Relaxed structures: P-4m2 AlGaAs2(100) [zincblende (110)] on Pm-3m Ca3SnO(110)

3 cells of AlGaAs2(100) on 2 of Ca3SnO(110), with [011] along [1-10]; the film is strained by −1.7% and −2.1% in the plane and +1.3% along its normal. The learned potential PET-MAD placed the film on the substrate, for up to three pairs of terminations. DFT then relaxed up to 6 Å on each side of the interface, with the rest of the substrate held and the rest of the film rigid, and the same atoms of each slab alone.

The interface (18 Al, 36 As, 42 Ca, 18 Ga, 14 O and 14 Sn atoms), relaxed in r2SCAN+rVV10:
142
Lattice="0 6.8006 0 -9.6175 0 0 0 0 60.48" pbc="T T F"
Ca -7.22 5.445 6.557
Ca -2.411 5.445 6.557
Ca -4.812 3.309 7.866
Ca -0.003 3.309 7.866
O -7.22 3.603 7.91
O -2.411 3.603 7.91
Sn -4.813 6.731 7.962
Sn -0.004 6.731 7.962
Ca -7.214 1.62 9.398
Ca -2.405 1.62 9.398
Ca -7.214 5.021 9.741
Ca -2.405 5.021 9.741
Ca -4.81 0.031 11.303
Ca -0.001 0.031 11.303
Sn -4.811 3.364 11.32
Sn -0.003 3.364 11.32
O -7.216 6.799 11.333
O -2.408 6.799 11.333
Ca -7.213 1.7 12.992
Ca -2.404 1.7 12.992
Ca -7.213 5.101 12.992
Ca -2.404 5.101 12.992
Sn -4.809 0 14.692
Sn 0 0 14.692
O -7.213 3.4 14.692
Ca -4.809 3.4 14.692
O -2.404 3.4 14.692
Ca 0 3.4 14.692
Ca -7.213 1.7 16.392
Ca -2.404 1.7 16.392
Ca -7.213 5.101 16.392
Ca -2.404 5.101 16.392
O -7.213 0 18.093
Ca -4.809 0 18.093
O -2.404 0 18.093
Ca 0 0 18.093
Sn -4.809 3.4 18.093
Sn 0 3.4 18.093
Ca -7.213 1.7 19.793
Ca -2.404 1.7 19.793
Ca -7.213 5.101 19.793
Ca -2.404 5.101 19.793
Sn -4.809 0 21.493
Sn 0 0 21.493
O -7.213 3.4 21.493
Ca -4.809 3.4 21.493
O -2.404 3.4 21.493
Ca 0 3.4 21.493
Ca -7.213 1.7 23.193
Ca -2.404 1.7 23.193
Ca -7.213 5.101 23.193
Ca -2.404 5.101 23.193
Ca -9.608 0.03 24.859
O -7.225 0.009 24.865
Ca -4.828 0.033 24.945
Sn -9.605 3.342 24.858
Sn -4.815 3.412 24.877
O -2.402 6.785 24.914
Ca -2.293 4.901 26.364
Ca -7.274 5.073 26.551
Ca -7.289 1.716 26.686
Ca -2.411 1.589 26.795
O -7.223 3.511 28.147
O -2.433 3.498 28.114
Ca -4.834 3.294 28.226
Sn -9.584 6.588 28.216
Sn -5.109 0.127 28.376
Ca -0.016 3.167 28.526
Ca -2.671 5.392 29.387
Ca -7.132 4.881 29.954
Al -9.367 0.096 30.934
Al -5.662 1.482 31.023
As -8.133 2.156 31.202
As -4.759 3.846 31.28
As -1.991 6.621 31.698
Al -2.685 4.409 32.288
As -8.189 5.414 33.119
Ga -5.746 5.14 33.343
As -5.058 0.682 33.352
Ga -8.735 3.043 33.377
Ga -2.679 0.78 33.74
As -1.567 2.923 33.687
Al -5.744 1.788 35.441
As -4.959 4.091 35.436
Al -8.853 6.367 35.357
As -8.137 1.888 35.463
Al -2.533 4.131 35.556
As -1.679 6.377 35.562
As -4.934 0.725 37.5
Ga -2.513 0.703 37.501
Ga -8.925 2.97 37.501
As -1.728 2.991 37.5
Ga -5.719 5.237 37.501
As -8.139 5.258 37.5
Al -5.709 1.84 39.524
As -8.124 1.859 39.525
As -4.919 4.126 39.525
Al -2.503 4.107 39.524
Al -8.915 6.374 39.524
As -1.713 6.393 39.525
As -4.934 0.725 41.548
Ga -2.513 0.703 41.549
Ga -8.925 2.97 41.549
As -1.728 2.991 41.548
Ga -5.719 5.237 41.549
As -8.139 5.258 41.548
Al -5.709 1.84 43.572
As -8.124 1.859 43.572
As -4.919 4.126 43.572
Al -2.503 4.107 43.572
Al -8.915 6.374 43.572
As -1.713 6.393 43.572
As -4.934 0.725 45.596
Ga -2.513 0.703 45.597
Ga -8.925 2.97 45.597
As -1.728 2.991 45.596
Ga -5.719 5.237 45.597
As -8.139 5.258 45.596
Al -5.709 1.84 47.62
As -8.124 1.859 47.62
As -4.919 4.126 47.62
Al -2.503 4.107 47.62
Al -8.915 6.374 47.62
As -1.713 6.393 47.62
Ga -2.516 0.727 49.617
Ga -8.927 2.994 49.617
Ga -5.721 5.261 49.617
As -4.945 0.762 49.67
As -1.739 3.029 49.67
As -8.151 5.296 49.67
As -8.123 1.858 51.633
As -4.917 4.125 51.633
As -1.712 6.392 51.633
Al -5.701 1.835 51.772
Al -2.495 4.102 51.772
Al -8.907 6.369 51.772
Ga -2.755 1.06 53.229
Ga -9.167 3.327 53.229
Ga -5.961 5.594 53.229
As -5.035 0.885 53.943
As -1.829 3.152 53.943
As -8.241 5.419 53.943

The strained slab of P-4m2 AlGaAs2(100) [zincblende (110)] alone (18 Al, 36 As and 18 Ga atoms), relaxed in r2SCAN+rVV10:
72
Lattice="0 6.8006 0 -9.6175 0 0 0 0 35.84" pbc="T T F"
As -8.284 2.058 6.529
As -5.078 4.326 6.529
As -1.872 6.593 6.529
Al -5.992 2.218 7.21
Al -2.786 4.485 7.21
Al -9.198 6.752 7.21
Ga -2.527 0.722 8.721
Ga -8.939 2.989 8.721
Ga -5.733 5.256 8.721
As -4.958 0.76 8.828
As -1.752 3.027 8.828
As -8.164 5.294 8.828
As -8.175 1.911 10.814
As -4.969 4.178 10.814
As -1.763 6.445 10.814
Al -5.75 1.882 10.856
Al -2.544 4.149 10.855
Al -8.956 6.416 10.856
Ga -2.54 0.74 12.861
As -4.96 0.762 12.86
Ga -8.951 3.007 12.861
As -1.755 3.029 12.86
As -8.166 5.295 12.86
Ga -5.745 5.274 12.861
As -8.151 1.896 14.885
Al -5.736 1.877 14.885
Al -2.53 4.144 14.885
As -4.945 4.163 14.885
Al -8.942 6.411 14.885
As -1.74 6.43 14.885
Ga -2.54 0.74 16.909
As -4.96 0.762 16.908
Ga -8.951 3.007 16.909
As -1.755 3.029 16.908
As -8.166 5.295 16.908
Ga -5.745 5.274 16.909
As -8.151 1.896 18.933
Al -5.736 1.877 18.933
Al -2.53 4.144 18.933
As -4.945 4.163 18.933
Al -8.942 6.411 18.933
As -1.74 6.43 18.933
Ga -2.54 0.74 20.957
As -4.96 0.762 20.956
Ga -8.951 3.007 20.957
As -1.755 3.029 20.956
As -8.166 5.295 20.956
Ga -5.745 5.274 20.957
As -8.151 1.896 22.981
Al -5.736 1.877 22.98
Al -2.53 4.144 22.98
As -4.945 4.163 22.981
Al -8.942 6.411 22.98
As -1.74 6.43 22.981
As -4.971 0.799 25.03
Ga -2.542 0.764 24.977
Ga -8.954 3.031 24.977
As -1.766 3.066 25.03
As -8.177 5.333 25.03
Ga -5.748 5.298 24.977
As -8.15 1.895 26.993
As -4.944 4.162 26.993
As -1.738 6.429 26.993
Al -5.728 1.872 27.132
Al -2.522 4.139 27.132
Al -8.934 6.405 27.132
Ga -2.782 1.097 28.589
Ga -9.194 3.364 28.589
Ga -5.988 5.631 28.589
As -5.061 0.922 29.303
As -1.856 3.189 29.303
As -8.267 5.456 29.303

The interface (18 Al, 36 As, 42 Ca, 18 Ga, 14 O and 14 Sn atoms), relaxed in r2SCAN+rVV10:
142
Lattice="0 6.8006 0 -9.6175 0 0 0 0 60.48" pbc="T T F"
Ca -7.22 5.445 6.526
Ca -2.411 5.445 6.526
Ca -4.812 3.309 7.836
Ca -0.003 3.309 7.836
O -7.22 3.603 7.88
O -2.411 3.603 7.88
Sn -4.813 6.731 7.931
Sn -0.004 6.731 7.931
Ca -7.214 1.62 9.368
Ca -2.405 1.62 9.368
Ca -7.214 5.021 9.71
Ca -2.405 5.021 9.71
Ca -4.81 0.031 11.273
Ca -0.001 0.031 11.273
Sn -4.811 3.364 11.29
Sn -0.003 3.364 11.29
O -7.216 6.799 11.303
O -2.408 6.799 11.303
Ca -7.213 1.7 12.961
Ca -2.404 1.7 12.961
Ca -7.213 5.101 12.961
Ca -2.404 5.101 12.961
Sn -4.809 0 14.662
Sn 0 0 14.662
O -7.213 3.4 14.662
Ca -4.809 3.4 14.662
O -2.404 3.4 14.662
Ca 0 3.4 14.662
Ca -7.213 1.7 16.362
Ca -2.404 1.7 16.362
Ca -7.213 5.101 16.362
Ca -2.404 5.101 16.362
O -7.213 0 18.062
Ca -4.809 0 18.062
O -2.404 0 18.062
Ca 0 0 18.062
Sn -4.809 3.4 18.062
Sn 0 3.4 18.062
Ca -7.213 1.7 19.762
Ca -2.404 1.7 19.762
Ca -7.213 5.101 19.762
Ca -2.404 5.101 19.762
Sn -4.809 0 21.462
Sn 0 0 21.462
O -7.213 3.4 21.462
Ca -4.809 3.4 21.462
O -2.404 3.4 21.462
Ca 0 3.4 21.462
Ca -7.213 1.7 23.162
Ca -2.404 1.7 23.162
Ca -7.213 5.101 23.162
Ca -2.404 5.101 23.162
Ca -4.804 0.028 24.839
O -2.422 0.01 24.821
Sn -4.808 3.354 24.839
Sn -0.008 3.417 24.843
Ca -0.019 0.043 24.876
O -7.211 6.786 24.876
Ca -7.157 4.919 26.371
Ca -2.446 5.048 26.506
Ca -2.456 1.701 26.658
Ca -7.229 1.607 26.763
O -7.251 3.482 28.115
O -2.407 3.501 28.121
Sn -0.223 0.037 28.213
Sn -4.762 6.589 28.207
Ca -0.048 3.249 28.318
Ca -4.798 3.161 28.48
Ca -7.425 5.348 29.409
Ca -2.392 5.024 29.874
Ga -4.586 0.239 30.956
Ga -0.98 1.709 31.113
As -3.466 2.391 31.215
As -0.052 4.119 31.336
As -6.92 0.151 31.576
Ga -7.564 4.743 32.306
As -3.471 5.646 33.146
Al -1.035 5.372 33.345
As -0.325 0.902 33.414
Al -4.073 3.301 33.382
Al -7.553 1.04 33.672
As -6.501 3.218 33.711
Ga -4.146 6.626 35.372
Ga -1.047 2.051 35.467
As -3.445 2.156 35.462
As -0.274 4.358 35.457
As -6.592 6.664 35.547
Ga -7.467 4.425 35.596
Al -7.426 0.965 37.513
As -0.224 0.984 37.513
Al -4.221 3.232 37.513
As -6.636 3.251 37.513
As -3.43 5.518 37.513
Al -1.015 5.499 37.513
As -3.445 2.116 39.536
Ga -1.024 2.095 39.537
Ga -7.436 4.362 39.537
As -0.239 4.383 39.536
Ga -4.23 6.628 39.537
As -6.651 6.65 39.536
Al -7.426 0.965 41.561
As -0.224 0.984 41.561
Al -4.221 3.232 41.561
As -6.636 3.251 41.561
As -3.43 5.518 41.561
Al -1.015 5.499 41.561
As -3.445 2.116 43.584
Ga -1.024 2.095 43.585
Ga -7.436 4.362 43.585
As -0.239 4.383 43.584
Ga -4.23 6.628 43.585
As -6.651 6.65 43.584
Al -7.426 0.965 45.609
As -0.224 0.984 45.609
Al -4.221 3.232 45.609
As -6.636 3.251 45.609
As -3.43 5.518 45.609
Al -1.015 5.499 45.609
As -3.445 2.116 47.632
Ga -1.024 2.095 47.633
Ga -7.436 4.362 47.633
As -0.239 4.383 47.632
Ga -4.23 6.628 47.633
As -6.651 6.65 47.632
Al -7.44 0.969 49.637
Al -4.234 3.236 49.637
Al -1.029 5.503 49.637
As -0.244 0.993 49.672
As -6.656 3.26 49.672
As -3.45 5.527 49.672
As -3.441 2.118 51.658
As -0.235 4.385 51.658
As -6.647 6.652 51.658
Ga -1.009 2.08 51.768
Ga -7.421 4.347 51.768
Ga -4.215 6.614 51.768
Al -7.683 1.306 53.28
Al -4.478 3.573 53.28
Al -1.272 5.84 53.28
As -0.356 1.148 53.958
As -6.768 3.415 53.958
As -3.562 5.681 53.958

The strained slab of P-4m2 AlGaAs2(100) [zincblende (110)] alone (18 Al, 36 As and 18 Ga atoms), relaxed in r2SCAN+rVV10:
72
Lattice="0 6.8006 0 -9.6175 0 0 0 0 35.84" pbc="T T F"
As -6.792 0.065 6.538
As -3.586 2.333 6.537
As -0.381 4.601 6.538
Ga -4.513 0.244 7.256
Ga -1.307 2.513 7.256
Ga -7.721 4.777 7.256
Al -7.46 1.02 8.707
Al -4.253 3.286 8.708
Al -1.049 5.553 8.707
As -0.263 1.04 8.849
As -6.674 3.307 8.849
As -3.469 5.574 8.85
As -3.493 2.212 10.807
As -0.289 4.479 10.806
As -6.699 6.746 10.807
Ga -1.065 2.179 10.863
Ga -7.477 4.446 10.863
Ga -4.271 6.713 10.863
Al -7.462 1.025 12.857
As -0.26 1.044 12.858
As -6.672 3.311 12.858
Al -4.257 3.292 12.857
As -3.466 5.578 12.858
Al -1.051 5.559 12.857
As -3.481 2.176 14.881
Ga -1.06 2.155 14.882
Ga -7.472 4.421 14.882
As -0.275 4.443 14.881
As -6.687 6.71 14.881
Ga -4.266 6.688 14.882
Al -7.462 1.025 16.905
As -0.26 1.044 16.905
As -6.672 3.311 16.905
Al -4.257 3.292 16.905
As -3.466 5.578 16.905
Al -1.051 5.559 16.905
As -3.481 2.176 18.929
Ga -1.06 2.155 18.93
Ga -7.472 4.421 18.93
As -0.275 4.443 18.929
As -6.687 6.71 18.929
Ga -4.266 6.688 18.93
Al -7.462 1.025 20.953
As -0.26 1.044 20.953
As -6.672 3.311 20.953
Al -4.257 3.292 20.953
As -3.466 5.578 20.953
Al -1.051 5.559 20.953
As -3.481 2.176 22.977
Ga -1.06 2.155 22.978
Ga -7.472 4.421 22.978
As -0.275 4.443 22.977
As -6.687 6.71 22.977
Ga -4.266 6.688 22.978
Al -7.476 1.029 24.982
As -0.28 1.053 25.017
As -6.692 3.32 25.017
Al -4.271 3.296 24.982
As -3.486 5.587 25.017
Al -1.065 5.563 24.982
As -3.477 2.178 27.002
As -0.271 4.445 27.002
As -6.683 6.712 27.002
Ga -1.045 2.14 27.113
Ga -7.457 4.407 27.113
Ga -4.251 6.674 27.113
Al -7.72 1.366 28.625
Al -4.514 3.633 28.625
Al -1.308 5.9 28.625
As -0.392 1.208 29.303
As -6.804 3.474 29.303
As -3.598 5.741 29.303
